Relaxed structures from a DFT study of C on Si's site near the interface of SiO2 on the polar faces of 4H-SiC

They can include metastable forms and reference structures, such as a clean host or a free molecule. Learned potentials proposed many of the starting structures, and made any amorphous part.

A periodic cell (C92H8O63Si119, charge -1, net moment 1 μB), relaxed in r2SCAN:
282
Lattice="11.0972 0 0 -0.4268 11.089 0 -0.8096 0.6209 25.9901" pbc="T T T"
C 4.062 4.633 0.504
C 4.935 1.633 0.647
C 3.171 7.626 0.628
C 7.964 1.043 0.741
C 0.976 5.298 0.733
C 6.161 6.861 0.7
C 8.278 9.028 0.702
C 10.853 0.11 0.764
C 1.89 2.381 0.762
C 10.015 3.053 0.784
C 7.032 3.889 0.783
C 9.185 6.066 0.817
C 0.183 8.288 0.806
C 5.305 9.814 0.784
C 2.319 10.561 0.763
Si 3.63 2.897 1.237
Si 2.759 5.852 1.179
Si 5.736 5.129 1.302
Si 4.88 8.082 1.338
Si 1.895 8.817 1.348
Si 7.034 10.321 1.281
Si 1.458 0.663 1.388
Si 6.595 2.173 1.357
Si 0.608 3.573 1.391
Si 8.738 4.316 1.393
Si -0.223 6.584 1.442
Si 7.854 7.321 1.356
Si 9.983 9.5 1.383
Si 4.038 11.043 1.366
Si 9.64 1.365 1.5
C 2.751 5.839 3.131
C 6.592 2.147 3.241
C 3.619 2.895 3.169
C 5.727 5.109 3.199
C 7.875 7.314 3.237
C 4.877 8.071 3.22
C 1.904 8.799 3.235
C 7.034 10.306 3.198
C 4.036 11.034 3.244
C 1.469 0.663 3.268
C 9.601 1.385 3.335
C 0.619 3.606 3.268
C 8.736 4.351 3.267
C -0.223 6.57 3.294
C 9.999 9.519 3.265
Si 5.31 3.384 3.849
Si 2.339 4.122 3.831
Si 4.446 6.338 3.824
Si 6.59 8.568 3.839
Si 6.171 0.423 3.867
Si 3.184 1.172 3.867
Si 0.209 1.891 3.922
Si 8.296 2.626 3.897
Si 10.446 4.84 3.897
Si 7.437 5.589 3.862
Si 1.496 7.065 3.858
Si 9.579 7.8 3.896
Si 3.605 9.305 3.869
Si 0.621 10.021 3.889
Si 8.723 10.748 3.906
C 2.341 4.118 5.747
C 4.449 6.335 5.731
C 6.586 8.556 5.74
C 6.165 0.409 5.764
C 3.184 1.163 5.771
C 0.198 1.888 5.802
C 8.294 2.624 5.777
C 5.308 3.376 5.754
C 10.438 4.842 5.777
C 7.437 5.59 5.755
C 1.49 7.066 5.757
C 9.577 7.799 5.781
C 3.604 9.294 5.762
C 0.619 10.018 5.786
C 8.719 10.746 5.791
Si 1.482 0.658 6.413
Si 9.574 1.388 6.395
Si 6.582 2.134 6.386
Si 3.611 2.884 6.397
Si 0.638 3.623 6.39
Si 8.722 4.355 6.38
Si 5.725 5.108 6.375
Si 2.761 5.84 6.396
Si -0.221 6.571 6.38
Si 7.856 7.321 6.378
Si 4.88 8.059 6.364
Si 1.91 8.791 6.405
Si 10.007 9.522 6.41
Si 7.008 10.267 6.41
Si 4.032 11.012 6.405
C 4.884 8.061 8.248
C 1.475 0.668 8.304
C 9.57 1.387 8.271
C 6.578 2.127 8.271
C 3.614 2.876 8.301
C 0.643 3.628 8.272
C 8.728 4.355 8.259
C 5.722 5.122 8.267
C 2.764 5.845 8.302
C -0.219 6.58 8.259
C 7.847 7.33 8.262
C 1.918 8.786 8.303
C 10.015 9.53 8.297
C 7.004 10.268 8.308
C 4.04 11.005 8.31
Si 6.987 3.863 8.844
Si 9.152 6.113 8.836
Si 7.861 0.91 8.923
Si 4.887 1.635 8.95
Si 1.907 2.397 8.934
Si 10.036 3.105 8.861
Si 4.031 4.603 8.928
Si 1.054 5.352 8.919
Si 6.134 6.855 8.923
Si 3.223 7.571 8.949
Si 0.208 8.295 8.912
Si 8.298 9.043 8.913
Si 2.33 10.518 8.922
Si -0.666 11.263 8.919
Si 5.298 9.745 8.954
C 10.044 3.097 10.726
C 6.969 3.876 10.698
C 9.129 6.13 10.688
C 7.85 0.904 10.835
C 1.906 2.407 10.843
C 4.034 4.592 10.836
C 1.064 5.367 10.832
C 0.226 8.287 10.804
C 8.309 9.045 10.808
C 2.323 10.525 10.813
C -0.67 11.272 10.813
C 4.888 1.612 10.879
C 6.026 6.962 10.854
C 3.378 7.617 10.889
C 5.263 9.586 10.891
Si 8.722 4.36 11.116
Si 1.47 0.673 11.421
Si 5.743 5.136 11.398
Si -0.269 6.567 11.409
Si 7.832 7.322 11.397
C 4.9 8.055 11.44
Si 1.948 8.795 11.428
Si 10.029 9.537 11.41
Si 6.994 10.235 11.445
Si 9.575 1.416 11.462
Si 6.595 2.17 11.461
Si 3.603 2.882 11.51
Si 0.608 3.629 11.467
Si 2.804 5.867 11.466
Si 4.026 10.94 11.486
C 8.733 4.336 12.841
C 4.908 8.046 13.196
C 1.473 0.674 13.281
C 5.811 5.077 13.27
C -0.293 6.534 13.313
C 7.894 7.268 13.285
C 1.873 8.795 13.299
C 10.015 9.555 13.284
C 7.015 10.277 13.326
C 9.576 1.449 13.445
C 6.612 2.177 13.398
C 0.56 3.626 13.423
C 2.778 5.856 13.371
C 4.017 10.974 13.404
C 3.579 2.915 13.477
Si 7.627 5.439 13.806
Si 8.349 2.877 13.899
Si 10.189 4.793 13.867
Si 4.554 6.314 13.867
Si 1.415 7.073 13.901
Si 9.583 7.812 13.856
Si 6.638 8.52 13.905
Si 0.618 10.041 13.898
Si 8.719 10.772 13.935
Si 6.164 0.423 13.963
Si 3.162 1.14 13.971
Si 0.219 1.872 14
Si 5.341 3.418 13.968
Si 3.573 9.198 13.965
Si 2.244 4.192 14.05
C 8.711 4.409 15.165
H 1.25 7.156 15.347
O 4.811 6.23 15.512
O 9.49 7.935 15.489
O 6.054 0.428 15.583
O 2.96 1.023 15.606
O 5.501 3.664 15.6
O 6.925 8.556 15.559
O 3.412 8.893 15.595
O 0.68 10.206 15.55
O 8.695 10.508 15.57
O 0.423 1.656 15.666
O 1.991 4.484 15.672
Si 8.421 8.993 16.116
Si 1.53 0.548 16.227
H 8.689 4.453 16.251
Si 5.193 4.98 16.493
Si 6.217 0.734 17.142
H 10.39 1.733 17.096
Si 2.4 5.159 17.094
O 2.432 6.776 17.085
Si 3.111 8.253 17.072
O 7.432 1.782 17.32
O 3.895 4.635 17.398
O 6.282 5.334 17.634
O 4.872 1.426 17.746
O 8.688 8.946 17.686
O 1.639 0.437 17.833
O 4.556 8.165 17.784
O 6.087 10.393 17.863
O 10 1.517 17.956
O 2.139 9.153 18.013
O 1.513 4.611 18.333
Si 8.593 2.148 18.384
O 8.718 3.77 18.515
Si 5.577 9.062 18.642
O 8.944 6.477 18.695
Si 8.375 7.98 18.936
Si 1.494 10.333 18.921
Si 4.558 2.219 19.128
O 6.765 8.058 19.085
Si 5.881 5.05 19.221
O 3 2.623 19.26
O 5.503 3.486 19.352
Si 8.696 5.072 19.48
Si 1.89 3.721 19.649
O 0.084 9.987 19.626
H 4.823 5.926 19.714
O 8.147 1.452 19.778
O 4.839 9.568 19.971
O 7.217 5.23 20.122
O 0.532 3.012 20.181
O 2.506 10.683 20.16
O 4.964 1.185 20.296
O 9.058 8.585 20.255
O 9.791 4.865 20.643
Si 4.058 10.783 20.67
Si -0.992 9.685 20.798
O 2.444 4.656 20.882
Si 8.674 1.159 21.273
Si -0.513 3.603 21.288
O 9.266 10.983 21.28
O 9.535 2.466 21.716
O 1.054 6.698 21.752
O -0.224 9.023 22.061
O 7.359 0.924 22.21
Si 1.658 5.25 22.181
O 4.525 10.676 22.217
O 0.415 4.217 22.488
Si 0.2 7.639 22.76
Si 5.627 11.526 23.073
O 9.971 6.799 23.205
O 2.535 5.51 23.512
O 5.22 1.575 23.827
O 1.152 7.923 24.041
O 8.848 4.46 24.094
O 4.114 3.701 24.219
O 9.764 2.031 24.317
O 5.08 5.993 24.307
O 3.94 8.187 24.269
O 6.678 8.249 24.277
O 2.389 10.12 24.335
O 8.707 10.38 24.327
O 6.161 10.651 24.305
O 0.002 11.239 24.335
O 2.624 1.584 24.366
Si 9.596 5.879 24.479
Si 3.683 5.176 24.617
Si 4.077 2.207 24.758
Si 5.323 7.514 24.827
Si 2.446 8.566 24.775
Si 7.318 9.672 24.843
Si 1.501 11.322 24.914
Si 9.634 11.627 24.895
Si 8.801 3.125 25.051
O 7.445 2.147 25.325
O -0.086 5.672 25.287
O 8.55 6.763 25.355
H 0.998 3.012 25.657
H 6.256 4.495 25.678
H -0.648 8.862 25.701
H 4.464 10.448 25.682

A periodic cell (C92H8O63Si119, charge -2), relaxed in r2SCAN:
282
Lattice="11.0972 0 0 -0.4268 11.089 0 -0.8096 0.6209 25.9901" pbc="T T T"
C 4.062 4.635 0.498
C 4.937 1.636 0.642
C 3.172 7.631 0.627
C 7.965 1.049 0.742
C 0.979 5.3 0.735
C 6.164 6.862 0.698
C 8.279 9.031 0.701
C 10.854 0.112 0.761
C 1.895 2.385 0.759
C 10.015 3.059 0.778
C 7.032 3.893 0.782
C 9.186 6.068 0.816
C 0.184 8.29 0.806
C 5.307 9.816 0.783
C 2.319 10.566 0.762
Si 3.634 2.901 1.237
Si 2.765 5.856 1.182
Si 5.733 5.131 1.306
Si 4.882 8.083 1.342
Si 1.895 8.82 1.349
Si 7.035 10.323 1.287
Si 1.457 0.669 1.391
Si 6.593 2.177 1.36
Si 0.609 3.572 1.394
Si 8.739 4.318 1.391
Si -0.223 6.586 1.444
Si 7.855 7.324 1.357
Si 9.984 9.503 1.384
Si 4.039 11.047 1.366
Si 9.646 1.369 1.501
C 2.752 5.838 3.131
C 6.589 2.148 3.24
C 3.618 2.897 3.169
C 5.726 5.111 3.2
C 7.874 7.314 3.237
C 4.876 8.073 3.22
C 1.904 8.798 3.234
C 7.034 10.304 3.2
C 4.036 11.037 3.242
C 1.47 0.662 3.268
C 9.6 1.387 3.335
C 0.617 3.607 3.268
C 8.735 4.351 3.265
C -0.225 6.573 3.293
C 9.998 9.523 3.266
Si 5.308 3.384 3.846
Si 2.335 4.122 3.833
Si 4.445 6.34 3.822
Si 6.588 8.568 3.839
Si 6.172 0.422 3.867
Si 3.182 1.173 3.867
Si 0.208 1.891 3.917
Si 8.293 2.624 3.897
Si 10.446 4.841 3.896
Si 7.435 5.588 3.863
Si 1.496 7.063 3.859
Si 9.578 7.801 3.894
Si 3.604 9.305 3.87
Si 0.622 10.021 3.889
Si 8.719 10.751 3.906
C 2.338 4.114 5.748
C 4.445 6.331 5.731
C 6.582 8.551 5.74
C 6.16 0.405 5.763
C 3.18 1.159 5.771
C 0.193 1.885 5.8
C 8.29 2.622 5.777
C 5.303 3.372 5.753
C 10.434 4.838 5.776
C 7.433 5.587 5.755
C 1.485 7.064 5.756
C 9.573 7.796 5.78
C 3.601 9.29 5.761
C 0.614 10.015 5.786
C 8.715 10.743 5.792
Si 1.479 0.656 6.412
Si 9.57 1.385 6.395
Si 6.58 2.131 6.387
Si 3.607 2.88 6.397
Si 0.635 3.62 6.39
Si 8.717 4.352 6.381
Si 5.722 5.104 6.375
Si 2.756 5.837 6.395
Si -0.224 6.568 6.38
Si 7.853 7.318 6.378
Si 4.877 8.056 6.364
Si 1.908 8.788 6.404
Si 10.004 9.519 6.409
Si 7.004 10.264 6.41
Si 4.027 11.007 6.405
C 4.883 8.06 8.249
C 1.474 0.667 8.303
C 9.569 1.385 8.273
C 6.578 2.126 8.272
C 3.614 2.873 8.303
C 0.642 3.626 8.273
C 8.728 4.352 8.262
C 5.722 5.121 8.269
C 2.764 5.843 8.302
C -0.22 6.578 8.26
C 7.848 7.326 8.264
C 1.918 8.784 8.304
C 10.015 9.529 8.297
C 7.004 10.265 8.308
C 4.039 11.003 8.311
Si 6.988 3.861 8.845
Si 9.152 6.11 8.84
Si 7.859 0.907 8.923
Si 1.907 2.395 8.933
Si 10.035 3.103 8.863
Si 4.032 4.602 8.928
Si 1.055 5.351 8.917
Si 6.134 6.853 8.926
Si 3.222 7.569 8.948
Si 0.208 8.293 8.913
Si 8.297 9.042 8.911
Si 2.329 10.517 8.918
Si -0.666 11.262 8.919
Si 4.888 1.63 8.951
Si 5.298 9.745 8.954
C 10.045 3.097 10.73
C 6.973 3.874 10.702
C 9.132 6.128 10.693
C 7.853 0.901 10.837
C 1.91 2.406 10.842
C 4.037 4.592 10.836
C 1.068 5.367 10.831
C 0.228 8.286 10.804
C 8.31 9.044 10.806
C 2.324 10.525 10.812
C -0.667 11.268 10.811
C 4.891 1.61 10.88
C 6.028 6.961 10.858
C 3.378 7.617 10.89
C 5.263 9.586 10.89
Si 8.723 4.359 11.124
Si 1.471 0.673 11.418
Si 5.747 5.133 11.4
Si -0.269 6.566 11.41
Si 7.834 7.319 11.398
C 4.899 8.055 11.439
Si 1.95 8.794 11.425
Si 10.03 9.535 11.408
Si 6.995 10.232 11.442
Si 9.578 1.415 11.461
Si 6.596 2.171 11.462
Si 3.608 2.881 11.508
Si 0.609 3.628 11.468
Si 2.806 5.866 11.462
Si 4.028 10.939 11.481
C 8.732 4.335 12.852
C 4.906 8.045 13.2
C 1.474 0.671 13.281
C 5.81 5.075 13.273
C -0.293 6.533 13.313
C 7.893 7.267 13.286
C 1.872 8.793 13.299
C 10.014 9.555 13.285
C 7.014 10.275 13.326
C 9.576 1.447 13.443
C 6.612 2.175 13.4
C 0.561 3.624 13.423
C 2.777 5.854 13.37
C 4.018 10.973 13.403
C 3.576 2.913 13.477
Si 7.625 5.441 13.818
Si 8.35 2.872 13.911
Si 10.191 4.792 13.874
Si 4.553 6.312 13.863
Si 1.413 7.071 13.898
Si 9.583 7.81 13.85
Si 6.638 8.517 13.903
Si 0.617 10.038 13.895
Si 8.719 10.772 13.932
Si 6.164 0.422 13.96
Si 3.162 1.139 13.966
Si 0.219 1.871 13.993
Si 5.34 3.416 13.961
Si 2.245 4.189 14.046
Si 3.573 9.197 13.959
C 8.715 4.406 15.175
H 1.252 7.153 15.345
O 4.801 6.229 15.514
O 9.492 7.935 15.487
O 6.053 0.422 15.583
O 2.96 1.021 15.606
O 5.491 3.659 15.6
O 6.923 8.555 15.561
O 3.411 8.897 15.596
O 0.68 10.202 15.55
O 8.694 10.508 15.569
O 0.421 1.653 15.665
O 2.003 4.478 15.674
Si 8.421 8.991 16.109
Si 1.53 0.546 16.221
H 8.696 4.451 16.261
Si 5.192 4.978 16.486
Si 6.214 0.734 17.138
H 10.381 1.724 17.077
Si 2.405 5.159 17.09
O 2.432 6.776 17.091
Si 3.112 8.253 17.067
O 7.426 1.784 17.323
O 3.9 4.64 17.406
O 6.284 5.332 17.63
O 4.868 1.424 17.743
O 8.688 8.945 17.683
O 1.639 0.435 17.829
O 4.557 8.165 17.781
O 9.998 1.519 17.944
O 6.087 10.396 17.867
O 2.144 9.152 18.016
O 1.515 4.612 18.33
Si 8.593 2.146 18.379
O 8.718 3.768 18.518
Si 5.576 9.062 18.639
O 8.943 6.476 18.694
Si 8.375 7.981 18.932
Si 1.496 10.334 18.917
Si 4.558 2.218 19.125
O 6.765 8.06 19.085
Si 5.879 5.049 19.214
O 2.999 2.623 19.26
O 5.504 3.485 19.352
Si 8.694 5.072 19.48
Si 1.89 3.723 19.646
O 0.086 9.986 19.624
H 4.824 5.925 19.71
O 8.152 1.448 19.774
O 4.835 9.566 19.968
O 7.215 5.23 20.119
O 0.531 3.015 20.177
O 2.506 10.687 20.158
O 4.965 1.185 20.292
O 9.06 8.585 20.25
O 9.79 4.866 20.642
Si 4.058 10.782 20.669
Si -0.989 9.683 20.796
O 2.444 4.657 20.879
Si 8.674 1.158 21.272
Si -0.512 3.604 21.287
O 9.268 10.982 21.276
O 9.537 2.465 21.71
O 1.054 6.696 21.749
O -0.222 9.02 22.057
O 7.357 0.925 22.203
Si 1.66 5.251 22.181
O 4.529 10.676 22.213
O 0.418 4.216 22.484
Si 0.204 7.639 22.762
Si 5.626 11.53 23.075
O 9.974 6.801 23.204
O 2.537 5.51 23.508
O 5.215 1.579 23.816
O 1.159 7.925 24.036
O 8.857 4.461 24.084
O 4.116 3.705 24.21
O 9.759 2.031 24.312
O 5.079 5.999 24.299
O 3.942 8.195 24.267
O 6.676 8.255 24.272
O 2.385 10.125 24.329
O 8.706 10.384 24.32
O 6.163 10.657 24.303
O 0.002 11.245 24.331
O 2.623 1.588 24.359
Si 9.599 5.881 24.481
Si 3.685 5.177 24.621
Si 4.076 2.212 24.759
Si 5.323 7.518 24.829
Si 2.449 8.573 24.78
Si 7.319 9.675 24.846
Si 1.501 11.327 24.917
Si 9.634 11.629 24.897
Si 8.799 3.129 25.051
O 7.441 2.157 25.32
O -0.083 5.679 25.285
O 8.548 6.764 25.351
H 1.002 3.017 25.654
H 6.257 4.498 25.678
H -0.648 8.864 25.701
H 4.465 10.45 25.682

A periodic cell (C92H8O63Si119, charge -2), relaxed in r2SCAN:
282
Lattice="11.0972 0 0 -0.4268 11.089 0 -0.8096 0.6209 25.9901" pbc="T T T"
C 4.063 4.623 0.506
C 4.936 1.623 0.649
C 3.173 7.612 0.626
C 7.967 1.028 0.735
C 0.977 5.288 0.729
C 6.161 6.85 0.698
C 8.279 9.016 0.696
C 10.856 0.099 0.761
C 1.89 2.368 0.76
C 10.021 3.038 0.784
C 7.038 3.876 0.774
C 9.188 6.054 0.812
C 0.187 8.276 0.801
C 5.309 9.804 0.78
C 2.322 10.547 0.76
Si 3.628 2.885 1.244
Si 2.758 5.84 1.182
Si 5.743 5.115 1.3
Si 4.881 8.073 1.339
Si 7.038 10.308 1.28
Si 1.464 0.648 1.389
Si 6.603 2.161 1.353
Si 0.612 3.566 1.392
Si 8.743 4.304 1.393
Si -0.22 6.572 1.439
Si 7.859 7.308 1.355
Si 1.899 8.805 1.351
Si 9.988 9.487 1.382
Si 4.039 11.029 1.37
Si 9.638 1.351 1.501
C 2.757 5.83 3.126
C 6.601 2.134 3.232
C 3.623 2.884 3.163
C 5.734 5.096 3.191
C 7.882 7.305 3.229
C 4.883 8.058 3.214
C 1.911 8.791 3.232
C 7.04 10.297 3.191
C 4.04 11.021 3.241
C 1.474 0.654 3.263
C 9.608 1.373 3.33
C 0.626 3.596 3.263
C 8.743 4.341 3.258
C -0.213 6.558 3.285
C 10.005 9.509 3.257
Si 5.315 3.369 3.849
Si 2.348 4.114 3.837
Si 4.455 6.327 3.834
Si 6.597 8.556 3.846
Si 6.176 0.412 3.874
Si 3.191 1.163 3.872
Si 0.215 1.882 3.932
Si 8.303 2.618 3.899
Si 10.451 4.831 3.901
Si 7.445 5.579 3.86
Si 1.505 7.059 3.865
Si 9.591 7.791 3.894
Si 3.613 9.292 3.88
Si 0.626 10.011 3.894
Si 8.73 10.736 3.912
C 5.317 3.359 5.734
C 2.351 4.116 5.743
C 7.449 5.58 5.738
C 4.462 6.328 5.725
C 6.597 8.549 5.733
C 6.174 0.397 5.757
C 3.191 1.155 5.766
C 0.204 1.886 5.798
C 8.3 2.616 5.77
C 10.449 4.838 5.77
C 1.504 7.062 5.751
C 9.598 7.795 5.761
C 3.616 9.287 5.763
C 0.631 10.014 5.781
C 8.726 10.738 5.786
Si 1.486 0.656 6.419
Si 9.58 1.381 6.403
Si 6.587 2.119 6.392
Si 3.62 2.877 6.404
Si 0.646 3.62 6.399
Si 8.731 4.349 6.386
Si 5.735 5.089 6.367
Si 2.777 5.841 6.411
Si -0.206 6.569 6.386
Si 7.878 7.314 6.37
Si 4.895 8.048 6.395
Si 1.922 8.783 6.421
Si 10.018 9.516 6.416
Si 7.012 10.255 6.423
Si 4.045 11.004 6.422
C 8.736 4.346 8.249
C 5.73 5.079 8.219
C -0.196 6.576 8.248
C 7.887 7.322 8.215
C 1.478 0.665 8.294
C 9.574 1.379 8.266
C 6.581 2.104 8.26
C 3.618 2.87 8.29
C 0.65 3.626 8.268
C 2.779 5.85 8.305
C 4.915 8.03 8.266
C 1.93 8.783 8.303
C 10.021 9.524 8.288
C 7.003 10.253 8.309
C 4.043 10.991 8.31
Si 9.174 6.107 8.843
Si 7.863 0.89 8.931
Si 1.914 2.395 8.938
Si 10.041 3.099 8.864
Si 6.992 3.839 8.853
Si 4.051 4.601 8.932
Si 1.074 5.353 8.929
Si 6.204 6.785 8.927
Si 0.215 8.294 8.93
Si 8.3 9.021 8.917
Si 2.329 10.518 8.941
Si -0.664 11.255 8.922
Si 4.883 1.628 8.97
Si 3.253 7.579 8.996
Si 5.296 9.713 8.996
C 10.056 3.084 10.72
C 6.999 3.779 10.693
C 9.223 6.099 10.68
C 6.316 6.673 10.69
C 7.846 0.861 10.83
C 1.904 2.414 10.838
C 4.059 4.602 10.825
C 1.106 5.372 10.828
C 0.208 8.303 10.807
C 8.301 9.016 10.799
C 2.289 10.549 10.809
C -0.68 11.269 10.808
C 4.862 1.623 10.88
C 3.305 7.672 10.921
C 5.222 9.659 10.912
Si 8.731 4.348 11.1
Si 1.456 0.683 11.422
Si 6.588 2.123 11.449
Si 5.813 5.103 11.35
Si -0.228 6.569 11.402
Si 7.86 7.251 11.35
Si 10.007 9.527 11.402
Si 6.966 10.194 11.438
Si 9.562 1.405 11.453
Si 3.611 2.899 11.495
Si 0.618 3.64 11.459
Si 2.841 5.899 11.458
Si 1.944 8.83 11.469
Si 3.985 10.907 11.534
C 4.343 8.602 11.755
C 8.732 4.338 12.826
C 5.813 5.085 13.245
C 4.847 8.115 13.247
C 1.454 0.69 13.286
C -0.293 6.538 13.308
C 7.888 7.266 13.261
C 1.819 8.812 13.333
C 9.989 9.565 13.277
C 6.994 10.278 13.316
C 9.562 1.453 13.434
C 6.605 2.177 13.393
C 0.558 3.639 13.416
C 2.78 5.877 13.359
C 3.995 11.027 13.435
C 3.57 2.938 13.465
Si 7.62 5.448 13.776
Si 4.559 6.351 13.824
Si 9.568 7.813 13.836
Si 8.337 2.884 13.879
Si 5.338 3.435 13.945
Si 10.182 4.803 13.851
Si 1.406 7.086 13.904
Si 6.607 8.516 13.873
Si 0.583 10.053 13.908
Si 8.694 10.774 13.918
Si 6.145 0.431 13.958
Si 3.147 1.173 13.974
Si 0.201 1.889 13.992
Si 2.248 4.216 14.03
Si 3.531 9.242 13.953
C 8.706 4.412 15.147
H 1.25 7.123 15.353
O 4.805 6.25 15.486
O 9.482 7.942 15.476
O 6.91 8.55 15.539
O 6.079 0.424 15.587
O 2.924 1.074 15.614
O 5.489 3.675 15.587
O 3.316 8.983 15.631
O 0.631 10.241 15.563
O 8.672 10.515 15.559
O 0.387 1.687 15.669
O 1.996 4.503 15.662
Si 8.4 8.994 16.086
Si 1.5 0.579 16.222
H 8.684 4.457 16.233
Si 5.187 5.004 16.459
Si 6.21 0.745 17.135
H 10.363 1.73 17.067
Si 2.403 5.186 17.075
O 2.421 6.8 17.105
Si 3.073 8.294 17.07
O 7.41 1.808 17.337
O 3.898 4.665 17.39
O 6.278 5.351 17.612
O 4.857 1.433 17.737
O 8.664 8.954 17.666
O 1.622 0.459 17.835
O 4.527 8.2 17.781
O 9.99 1.541 17.944
O 6.081 10.42 17.89
O 2.106 9.152 18.068
O 1.517 4.629 18.321
Si 8.586 2.167 18.378
O 8.714 3.787 18.526
Si 5.555 9.08 18.637
O 8.933 6.499 18.704
Si 8.352 8.003 18.919
Si 1.476 10.364 18.926
Si 4.553 2.235 19.11
O 6.743 8.075 19.087
Si 5.864 5.069 19.189
O 2.994 2.636 19.262
O 5.496 3.503 19.338
Si 8.675 5.094 19.479
Si 1.887 3.741 19.631
H 4.808 5.941 19.69
O 0.068 10.033 19.65
O 8.155 1.47 19.782
O 4.822 9.582 19.979
O 7.193 5.249 20.11
O 0.522 3.043 20.172
O 9.035 8.617 20.241
O 2.49 10.725 20.169
O 4.965 1.208 20.288
O 9.766 4.887 20.655
Si 4.046 10.808 20.659
Si 10.084 9.703 20.799
O 2.441 4.667 20.878
Si 8.672 1.18 21.275
Si -0.523 3.627 21.278
O 9.251 10.996 21.311
O 9.538 2.483 21.724
O 1.055 6.711 21.75
O -0.253 9.022 22.063
O 7.356 0.952 22.217
Si 1.656 5.26 22.172
O 4.512 10.707 22.213
O 0.408 4.235 22.484
Si 0.189 7.643 22.754
Si 5.626 11.535 23.067
O 9.969 6.79 23.203
O 2.531 5.517 23.509
O 5.234 1.577 23.851
O 1.139 7.926 24.041
O 8.847 4.448 24.099
O 4.088 3.692 24.22
O 9.78 2.023 24.316
O 5.079 5.978 24.31
O 3.936 8.167 24.267
O 6.676 8.237 24.279
O 2.396 10.107 24.338
O 8.709 10.371 24.331
O 6.162 10.639 24.286
O 0.006 11.222 24.334
O 2.628 1.568 24.366
Si 9.6 5.868 24.474
Si 3.674 5.17 24.615
Si 4.075 2.199 24.762
Si 5.322 7.501 24.826
Si 2.443 8.551 24.772
Si 7.316 9.664 24.837
Si 1.504 11.307 24.913
Si 9.639 11.615 24.892
Si 8.812 3.11 25.051
O 7.462 2.125 25.323
O -0.082 5.66 25.283
O 8.552 6.751 25.35
H 0.998 3 25.655
H 6.261 4.483 25.67
H -0.641 8.852 25.696
H 4.468 10.438 25.678
